Relaxed structures: amorphous Si62N18H14O6 at 2.112 g/cm³

A learned potential made each cell by melting and quenching, and DFT then relaxed it at 0 K.

A cell of the glass, at a fixed density (H16N20O7Si70), relaxed in r2SCAN+rVV10:
113
Lattice="12.3128 0 0 0 12.3128 0 0 0 12.3128" pbc="T T T"
Si 9.787 3.903 0.16
N 8.187 4.167 0.204
H 5.553 9.165 0.343
Si 3.712 3.536 0.414
Si 12.067 0.087 0.485
Si 11.26 7.895 0.526
Si 2.923 6.721 0.551
Si 6.627 4.555 0.703
N 5.424 3.246 0.761
Si 6.036 10.507 0.781
H 4.115 7.523 0.927
Si 5.912 1.582 0.976
Si 4.251 12.2 0.957
Si 12.135 2.384 1.074
H 0.216 4.92 1.189
Si 10.003 11.461 1.27
N 10.539 3.095 1.509
Si 1.176 10.138 1.658
Si 0.19 6.282 1.769
N 1.871 6.769 1.949
N 2.937 3.205 1.953
Si 11.227 9.527 2.222
O 6.612 5.147 2.276
H 3.685 3.374 2.632
Si 2.707 11.647 2.716
Si 1.467 2.852 2.821
Si 2.106 8.283 2.84
Si 6.755 0.692 3.073
Si 9.935 2.972 3.115
Si 6.458 10.624 3.067
Si 9.031 0.141 3.184
O 8.431 3.546 3.239
N 11.781 6.315 3.37
N 3.78 8.472 3.363
O 9.973 1.43 3.632
Si 7.44 4.764 3.605
Si 4.249 10.176 3.741
O 1.04 4.133 3.806
Si 11.799 7.961 3.988
O 10.826 3.827 4.14
O 8.235 6.122 4.102
N 1.166 8.264 4.331
Si 1.896 0.915 4.354
Si 12.008 4.913 4.36
Si 8.415 10.523 4.446
H 11.308 11.783 4.795
O 6.565 4.301 4.897
Si 4.021 8.123 5.039
Si 6.016 1.004 5.34
Si 8.463 6.753 5.585
N 11.087 7.94 5.559
Si 12.286 0.129 5.728
Si 9.562 8.822 5.754
Si 1.885 8.381 5.907
Si 3.737 0.619 5.983
H 9.942 2.32 6.141
Si 6.138 3.254 6.124
N 11.966 5.236 6.081
H 6.933 6.844 6.151
Si 3.637 10.551 6.157
H 4.69 3.578 6.334
Si 7.118 11.362 6.256
H 1.584 3.463 6.372
H 8.943 5.697 6.512
Si 5.583 7.584 6.603
N 2.031 9.978 6.58
Si 11.853 6.851 6.731
Si 11.186 1.95 6.876
Si 0.301 3.846 7.049
N 1.211 7.257 7.019
N 9.684 9.62 7.265
Si 5.617 9.834 7.308
Si 0.794 10.945 7.432
H 9.835 12.202 7.603
Si 8.847 11.099 7.799
Si 4.495 6.393 8.25
N 10.942 7.217 8.168
Si 7.058 3.655 8.335
H 7.956 4.847 8.287
Si 2.099 6.508 8.374
H 7.711 0.764 8.457
Si 3.66 0.881 8.468
Si 10.699 8.937 8.503
N 12.201 9.824 8.523
Si 10.495 1.482 9.085
Si 1.283 4.341 9.208
H 10.219 4.863 9.185
Si 8.156 1.835 9.428
Si 5.133 4.453 9.425
Si 1.72 12.09 9.363
Si 10.718 6.207 9.582
Si 5.973 9.877 9.632
Si 3.275 2.992 9.674
Si 1.114 9.88 9.842
N 9.687 9.01 9.939
Si 8.384 10.224 9.957
Si 4.954 7.765 10.138
Si 2.617 8.023 10.075
Si 5.104 12.164 10.127
N 11.676 2.164 10.178
H 12.042 6.061 10.238
Si 12.005 0.414 10.449
Si 9.674 7.664 11.078
Si 12.108 3.479 11.156
Si 7.014 0.848 11.28
Si 3.112 0.651 11.381
N 3.219 2.475 11.397
Si 5.216 5.705 11.471
H 8.271 7.465 11.541
N 2.041 7.608 11.667
Si 0.864 8.888 11.968
Si 8.113 11.225 12.06
N 3.631 5.235 12.269

A cell of the glass, at a fixed density (H16N20O6Si69), relaxed in r2SCAN+rVV10:
111
Lattice="12.2362 0 0 0 12.2362 0 0 0 12.2362" pbc="T T T"
Si 0.879 6.442 0.237
Si 2.299 8.424 0.184
Si 8.94 6.797 0.306
N 5.84 7.822 0.947
Si 9.249 0.208 1.014
Si 6.975 1.228 1.028
N 8.609 8.322 1.044
Si 1.393 0.82 1.091
H 11.066 9.361 1.263
Si 4.975 12.173 1.307
Si 11.448 2.829 1.419
Si 8.727 3.981 1.472
N 8.819 5.693 1.62
Si 4.278 8.209 1.704
Si 7.136 8.362 1.943
Si 0.26 4.971 2.042
N 0.005 1.342 2.065
Si 4.932 4.45 2.088
Si 9.867 8.986 2.057
N 10.007 3.165 2.348
Si 6.83 3.113 2.428
Si 3.205 0.943 2.484
N 6.87 9.96 2.523
Si 8.424 10.772 2.591
Si 10.998 0.33 2.705
Si 5.134 10.284 2.689
N 10.235 7.591 3.043
H 0.612 7.695 3.102
Si 3.498 3.093 3.208
Si 8.869 6.51 3.161
Si 4.277 6.379 3.301
Si 11.712 6.762 3.334
N 7.397 7.366 3.345
O 11.552 11.1 3.328
Si 1.578 4.241 3.886
Si 9.748 2.719 4.03
N 10.225 1.037 4.074
N 9.001 5.446 4.49
Si 6.228 6.698 4.456
Si 8.992 12.135 4.526
Si 7.411 2.482 4.62
Si 3.18 0.445 4.805
Si 11.444 10.656 4.936
Si 4.264 10.582 4.951
O 7.758 0.801 5.144
Si 4.781 2.291 5.059
N 10.836 3.611 5.08
Si 2.713 5.895 5.059
N 11.681 6.387 5.051
Si 7.487 4.824 5.271
O 11.968 9.144 5.26
O 9.883 10.992 5.377
Si 0.211 3.092 5.459
Si 10.424 5.26 5.457
N 1.984 7.449 5.629
O 0.206 11.623 5.748
Si 0.995 0.819 5.76
H 7.942 9.48 5.836
Si 0.226 7.677 5.892
H 5.993 11.839 5.944
N 5.646 10.881 5.989
Si 3.243 8.64 6.095
Si 5.422 7.763 6.379
Si 3.86 3.721 6.67
Si 6.71 9.681 6.658
N 9.97 5.553 7.099
N 0.474 3.418 7.165
H 2.764 9.259 7.37
H 3.768 0.566 7.455
Si 8.323 5.096 7.475
N 11.923 7.555 7.523
Si 0.896 1.822 7.887
Si 3.208 1.793 8.109
H 8.288 3.804 8.218
H 0.028 8.252 8.18
Si 11.048 6.244 8.262
Si 5.902 6.626 8.318
N 7.636 6.356 8.456
Si 0.306 4.416 8.602
Si 4.666 4.674 8.619
H 4.476 10.678 8.609
Si 7.436 10.083 8.91
H 1.33 10.52 8.857
H 8.375 11.23 9.028
Si 2.449 5.343 9.294
O 8.237 8.769 9.53
N 10.191 6.73 9.714
Si 8.462 7.159 9.735
Si 5.264 10.36 9.842
H 11.719 11.665 9.906
H 7.265 0.973 10.021
Si 0.016 2.417 10.008
Si 5.011 8.033 9.962
Si 0.501 10.601 10.097
H 12.004 9.304 10.22
H 9.053 4.371 10.347
Si 2.823 7.47 10.259
Si 3.64 1.604 10.407
Si 5.207 3.321 10.501
Si 7.044 2.045 11.036
Si 10.903 6.353 11.324
N 7.752 6.691 11.276
Si 8.855 3.369 11.416
H 11.002 4.859 11.409
Si 4.063 11.704 11.416
Si 1.782 2.455 11.547
Si 10.561 1.868 11.645
Si 2.425 4.859 11.595
Si 6.043 6.902 11.712
Si 1.859 10.887 12.002
Si 4.733 4.931 12.095

A cell of the glass, at a fixed density (H15N21O7Si70), relaxed in r2SCAN+rVV10:
113
Lattice="12.3353 0 0 0 12.3353 0 0 0 12.3353" pbc="T T T"
Si 6.522 6.601 0.18
Si 9.387 9.097 0.355
Si 1.573 4.963 0.67
Si 7.914 10.907 0.709
N 5.743 8.024 0.841
N 3.71 9.861 0.882
Si 9.97 5.604 1.076
Si 3.626 11.605 1.107
Si 9.519 0.291 1.151
N 5.515 3.981 1.371
Si 7.818 1.811 1.569
Si 0.228 8.4 1.638
N 1.958 11.842 1.556
Si 2.308 2.965 1.722
Si 6.804 5.087 1.937
Si 1.919 6.836 2.143
Si 8.796 3.932 2.298
Si 3.494 8.866 2.403
Si 1.183 10.45 2.402
N 4.567 11.983 2.55
Si 5.798 8.469 2.579
N 1.033 2.179 2.705
Si 4.582 3.194 2.658
Si 10.669 7.325 2.703
Si 9.561 9.413 2.726
Si 1.295 0.492 2.835
Si 5.67 1.036 2.855
Si 7.308 10.317 2.993
Si 10.675 11.56 3.003
N 0.069 11.611 3.117
N 2.604 9.992 3.4
Si 6.314 6.496 3.745
Si 3.574 11.384 3.886
N 2.438 0.334 4.188
Si 1.076 5.477 4.153
Si 0.846 3.021 4.292
Si 9.717 4.118 4.542
Si 6.926 0.093 4.615
Si 5.124 4.568 4.567
Si 11.11 6.095 4.621
O 8.411 0.842 4.715
N 7.604 6.51 4.946
Si 9.937 0.284 4.999
H 4.406 11.084 5.072
Si 2.534 1.623 5.298
Si 7.565 4.739 5.308
Si 2.986 5.474 5.534
Si 11.148 2.479 5.591
O 8.243 9.054 5.922
O 9.759 11.382 6.09
Si 7.819 7.498 6.34
Si 4.208 3.685 6.546
Si 10.692 7.298 6.642
O 10.713 8.958 6.646
Si 9.393 9.928 6.713
H 7.421 4.574 6.777
H 5.568 7.932 6.838
Si 6.134 0.514 6.958
H 2.519 10.298 7.026
Si 3.912 1.463 7.164
H 8.721 2.443 7.165
N 9.128 6.89 7.344
N 6.388 7.512 7.265
O 11.948 6.793 7.52
O 0.762 1.435 7.668
H 6.083 11.561 7.725
Si 3.472 5.451 7.785
Si 12.236 2.827 8.042
Si 7.722 2.001 8.182
O 8.823 10.2 8.21
Si 1.991 10.795 8.329
H 0.605 10.283 8.506
Si 2.034 0.798 8.586
H 9.781 4.698 8.606
Si 1.576 4.512 8.834
Si 8.957 5.921 8.802
Si 6.129 6.765 8.779
N 4.447 6.373 8.929
Si 0.447 6.571 8.912
H 5.308 3.83 9.005
N 7.291 5.471 9.001
H 1.474 7.653 9.067
Si 6.737 3.854 9.381
H 2.841 10.212 9.408
Si 8.651 10.81 9.726
H 4.928 0.899 9.779
H 6.448 7.712 9.863
Si 8.682 0.834 10.006
H 5.011 9.569 9.996
N 9.556 6.673 10.273
Si 11.808 2.759 10.607
Si 3.995 6.301 10.632
Si 11.292 6.724 10.673
Si 1.231 1.197 10.757
N 5.458 9.617 10.906
Si 2.633 4.49 10.965
H 2.663 8.22 11.003
Si 6.674 10.831 11.011
Si 5.449 0.462 11.121
N 6.768 3.478 11.101
Si 10.613 10.706 11.092
Si 10.622 0.832 11.394
N 3.877 3.272 11.437
N 3.51 7.779 11.351
Si 7.207 1.86 11.618
N 5.348 5.747 11.552
Si 8.737 6.941 11.829
Si 11.644 8.769 11.834
Si 5.352 4.056 11.968
Si 3.021 1.848 12.087
Si 11.759 4.859 12.066
Si 4.597 8.853 12.145
N 4.064 0.403 12.211

A cell of the glass, at a fixed density (H16N20O7Si70), relaxed in r2SCAN+rVV10:
113
Lattice="12.3128 0 0 0 12.3128 0 0 0 12.3128" pbc="T T T"
H 0.821 10.515 0.204
Si 7.132 3.583 0.304
Si 6.049 11.904 0.262
Si 12.006 1.712 0.387
Si 8.375 11.481 0.458
Si 7.139 8.262 0.617
Si 5.645 1.777 0.689
O 2.578 2.86 0.758
Si 10.583 7.323 0.808
Si 11.977 3.959 1.037
H 6.527 6.024 0.952
Si 4.71 10.371 1.442
N 6.944 6.784 1.504
H 1.67 6.637 1.553
Si 0.639 10.549 1.687
Si 3.725 2.347 1.863
Si 11.816 0.274 2.223
Si 7.322 9.901 2.203
Si 9.473 0.247 2.272
H 3.499 5.321 2.413
Si 9.707 5.646 2.391
Si 11.808 8.611 2.402
Si 7.84 4.056 2.473
Si 2.787 10.806 2.68
H 4.005 3.469 2.77
Si 0.931 6.769 2.842
N 5.692 9.924 2.873
Si 11.865 4.836 3.126
Si 6.463 6.641 3.149
Si 2.884 0.75 3.391
N 6.586 4.915 3.384
N 4.864 7.278 3.431
Si 8.482 1.942 3.586
Si 3.684 6.037 3.683
Si 8.835 10.832 3.717
Si 4.797 8.941 3.986
N 3.226 9.718 4.003
Si 0.666 1.2 4.111
N 2.125 6.704 4.099
Si 10.333 9.065 4.162
Si 9.226 6.971 4.307
N 7.514 7.434 4.294
H 3.822 0.847 4.555
H 5.897 2.847 4.852
Si 12.125 3.29 4.896
Si 5.928 4.324 4.865
N 4.299 4.964 4.939
Si 7.822 0.049 5.196
Si 9.826 2.725 5.324
N 0.821 10.321 5.511
N 5.411 8.801 5.634
Si 2.499 9.872 5.56
N 9.674 6.014 5.713
Si 1.691 7.025 5.748
Si 7.077 8.329 5.74
H 8.005 9.48 5.843
Si 0.277 11.955 5.848
N 0.031 7.459 5.94
Si 11.839 9.183 5.926
Si 8.712 4.606 6.244
N 6.945 4.862 6.206
N 2.703 8.31 6.293
H 3.206 10.884 6.379
Si 3.756 5.175 6.572
N 2.07 5.567 6.589
Si 9.451 0.82 6.706
Si 11.033 6.552 6.698
Si 0.855 4.366 6.799
Si 4.333 8.146 6.877
N 4.726 6.486 7.164
N 7.399 7.413 7.193
Si 6.418 12.224 7.216
H 4.088 3.969 7.356
N 11.747 5.138 7.442
Si 6.383 6.007 7.463
N 10.319 7.742 7.716
Si 11.253 12.004 7.718
O 1.59 3.287 7.79
N 9.091 4.283 7.901
H 4.397 8.927 8.115
Si 11.003 9.392 8.14
Si 8.705 7.689 8.308
H 6.317 9.162 8.302
Si 10.724 4.139 8.455
Si 7.976 1.086 8.571
Si 6.858 10.471 8.698
Si 11.372 1.85 8.807
O 2.158 0.846 8.872
Si 1.281 2.242 9.008
Si 8.013 3.389 9.024
H 12.178 9.233 9.056
Si 9.086 9.833 9.645
Si 6.639 5.175 9.653
O 4.388 1.7 9.769
O 3.952 11.36 9.927
Si 3.305 0.521 9.988
Si 8.525 6.453 10.235
H 6.695 2.053 10.356
O 1.716 2.92 10.463
Si 5.414 10.804 10.543
Si 8.91 12.066 10.495
Si 10.323 5.008 10.574
Si 5.341 2.514 10.842
Si 10.485 1.399 10.937
Si 8.995 3.195 11.182
H 0.932 6.214 11.305
O 2.625 0.696 11.482
Si 5.247 4.73 11.478
H 4.227 7.765 11.525
Si 9.003 8.316 11.59
Si 1.806 2.067 11.873
Si 11.961 5.819 11.943
Si 5.075 8.923 11.926

A cell of the glass, at a fixed density (H16N20O7Si70), relaxed in r2SCAN+rVV10:
113
Lattice="12.3128 0 0 0 12.3128 0 0 0 12.3128" pbc="T T T"
H 2.182 1.653 0.138
Si 1.057 8.382 0.126
Si 5.136 9.459 0.262
Si 10.95 2.22 0.366
N 11.928 5.334 0.561
Si 0.475 10.478 1.039
Si 7.632 12.122 1.04
H 1.52 3.711 1.238
Si 3.242 8.431 1.198
Si 8.33 3.564 1.268
Si 0.04 3.796 1.267
Si 12.082 6.887 1.366
Si 2.741 10.771 1.523
Si 9.933 12.019 1.461
N 10.602 1.297 1.819
Si 4.787 2.916 1.82
Si 7.999 8.161 1.767
Si 6.668 10.183 1.985
H 1.912 1.487 2.121
Si 6.837 1.861 2.275
H 9.171 4.151 2.355
Si 10.124 7.586 2.595
H 3.269 11.561 2.676
N 11.694 3.566 2.842
Si 3.413 6.778 2.914
Si 11.269 10.681 2.877
Si 2.882 2.17 3.047
Si 5.114 5.006 2.982
Si 7.183 6.34 3.116
Si 10.949 2.084 3.292
Si 1.008 6.49 3.266
H 2.184 3.428 3.469
Si 11.746 4.828 3.992
H 9.752 2.349 4.124
Si 9.464 5.887 4.103
Si 0.3 11.992 4.213
Si 6.363 10.9 4.284
N 12.083 1.302 4.415
Si 10.439 9.065 4.395
H 4.983 4.819 4.467
Si 6.676 0.878 4.943
Si 4.189 7.856 4.888
Si 6.59 7.443 5.079
Si 0.299 7.838 5.052
Si 2.737 1.147 5.198
Si 4.331 10.143 5.235
N 0.004 4.066 5.433
Si 7.943 9.453 5.386
Si 2.187 11.173 5.47
Si 0.113 2.373 5.792
H 4.779 3.296 5.911
Si 4.668 1.83 6.091
N 11.783 6.65 6.084
Si 10.136 7.171 6.121
O 6.812 6.29 6.249
N 1.687 2.017 6.346
Si 2.314 7.634 6.298
Si 0.351 5.292 6.633
N 1.955 5.98 6.929
N 11.277 1.988 7.024
H 0.14 11.998 7.116
Si 7.2 0.874 7.335
O 4.64 5.215 7.42
O 9.385 4.018 7.495
Si 2.136 9.704 7.472
O 7.166 2.529 7.575
Si 6.061 5.982 7.642
Si 8.189 9.807 7.73
Si 4.432 10.361 7.679
N 3.94 1.548 7.786
Si 11.838 0.674 8.034
Si 2.27 2.144 7.985
Si 10.811 3.35 7.977
N 12.066 4.523 8.029
Si 3.131 5.293 8.032
Si 7.987 3.707 8.289
Si 4.998 0.27 8.364
O 5.815 7.37 8.429
Si 10.044 8.451 8.35
O 7.072 5.024 8.454
N 2.373 3.829 8.611
Si 6.138 8.978 8.666
Si 0.086 9.28 8.678
Si 8.739 11.969 8.739
N 10.52 12.109 8.825
N 0.918 1.394 8.967
H 3.242 6.212 9.185
H 10.646 2.762 9.304
Si 0.899 4.482 9.313
O 8.403 3.237 9.779
Si 10.951 10.661 9.837
N 0.682 5.967 10.208
Si 10.096 7.101 10.434
Si 0.193 7.634 10.361
Si 0.681 1.867 10.649
N 0.286 3.563 10.637
N 10.247 5.306 10.586
Si 5.415 0.281 10.666
H 2.938 10.645 10.766
Si 6.762 9.234 10.926
Si 7.525 11.538 10.939
Si 8.987 4.154 11.005
H 5.514 1.698 11.132
H 3 1.964 11.075
Si 11.861 5.044 11.193
N 2.164 1.519 11.443
N 11.694 1.13 11.537
H 5.937 5.04 11.794
Si 8.152 7.538 11.79
Si 3.838 11.25 11.803
Si 11.384 11.739 11.896
Si 7.362 5.298 12.132
N 9.466 3.052 12.275

A cell of the glass, at a fixed density (H16N20O6Si69), relaxed in r2SCAN+rVV10:
111
Lattice="12.2362 0 0 0 12.2362 0 0 0 12.2362" pbc="T T T"
N 8.029 9.971 0.018
Si 0.458 7.662 0.207
H 4.411 2.834 0.273
Si 4.135 1.366 0.408
H 3.426 8.429 0.456
Si 1.753 1.672 0.654
H 6.047 3.728 0.812
Si 6.903 4.94 0.906
Si 1.394 4.065 1.272
Si 2.696 7.44 1.283
N 6.33 8.204 1.476
N 3.918 6.2 1.608
O 10.017 9.171 1.638
Si 8.744 10.207 1.595
Si 9.554 2.372 1.706
Si 7.156 1.054 1.839
Si 5.635 6.617 1.896
Si 11.058 7.96 1.954
Si 0.661 0.928 2.541
Si 4.967 0.866 2.53
Si 8.509 4.386 2.528
Si 3.261 4.79 2.497
Si 9.121 0.078 2.625
Si 6.845 9.407 2.732
H 0.172 11.753 2.675
N 2.337 8.18 2.798
Si 12.076 4.662 2.996
Si 10.158 6.108 3.117
H 3.173 8.671 3.133
Si 11.289 2.498 3.241
O 11.949 8.528 3.226
Si 4.032 2.702 3.552
Si 5.264 11.056 3.637
Si 1.13 8.343 3.977
O 3.868 10.21 4.035
N 2.838 5.327 4.133
Si 6.109 6.402 4.185
Si 2.09 1.481 4.299
Si 7.325 4.427 4.569
Si 7.478 8.224 4.637
Si 1.215 5.362 4.735
O 1.465 9.709 4.809
O 2.498 0.025 5.034
Si 9.735 12.143 5.043
Si 9.707 7.701 5.136
Si 2.735 10.663 5.128
Si 4.194 5.578 5.238
N 0.987 7.079 5.194
Si 5.297 3.457 5.339
Si 10.597 2.139 5.435
Si 5.921 11.675 5.806
Si 0.649 2.545 5.85
Si 10.425 9.952 6.047
N 0.942 4.315 6.127
H 11.901 9.957 6.181
Si 6.726 9.501 6.383
Si 7.921 0.583 6.467
Si 8.385 4.683 6.616
H 3.028 3.4 6.651
O 3.175 10.315 6.651
Si 1.387 7.444 6.839
Si 9.76 6.514 7.22
Si 3.675 6.858 7.176
Si 4.227 2.793 7.303
Si 4.27 11.237 7.526
Si 8.436 2.652 7.699
Si 5.68 7.84 7.727
H 0.081 0.179 7.841
Si 1.012 1.35 7.835
Si 1.164 4.711 7.834
N 9.891 10.036 7.752
Si 8.194 10.368 7.95
Si 7.168 6.056 8.145
N 7.854 12.058 8.098
Si 11.975 6.617 8.232
Si 3.241 0.921 8.307
N 8.611 7.037 8.482
N 4.603 3.918 8.591
Si 3.365 5.151 8.712
N 7.084 2.421 8.86
N 4.923 10.539 8.865
H 5.418 0.619 9.165
Si 6.872 0.723 9.212
Si 0.202 3.062 9.184
H 12.166 10.172 9.191
Si 10.711 9.976 9.322
Si 10.131 3.113 9.399
Si 6.042 3.661 9.534
Si 5.788 9.313 9.484
N 7.76 9.643 9.551
N 6.823 5.199 9.655
H 3.408 1.117 9.781
Si 8.664 8.074 9.838
H 3.201 5.608 10.125
N 10.324 8.455 10.113
H 10.19 12.122 10.25
N 9.922 11.145 10.35
Si 11.382 7.052 10.489
N 7.291 0.022 10.753
Si 9.984 5.06 10.785
Si 8.293 10.855 10.82
H 5.692 3.215 10.891
Si 7.734 5.669 11.081
N 7.783 7.423 11.168
N 5.575 9.033 11.153
Si 0.557 3.11 11.527
H 4.73 9.401 11.572
Si 10.463 2.991 11.819
Si 6.288 0.4 12.134
Si 6.904 8.604 12.129
H 0.703 9.112 12.112
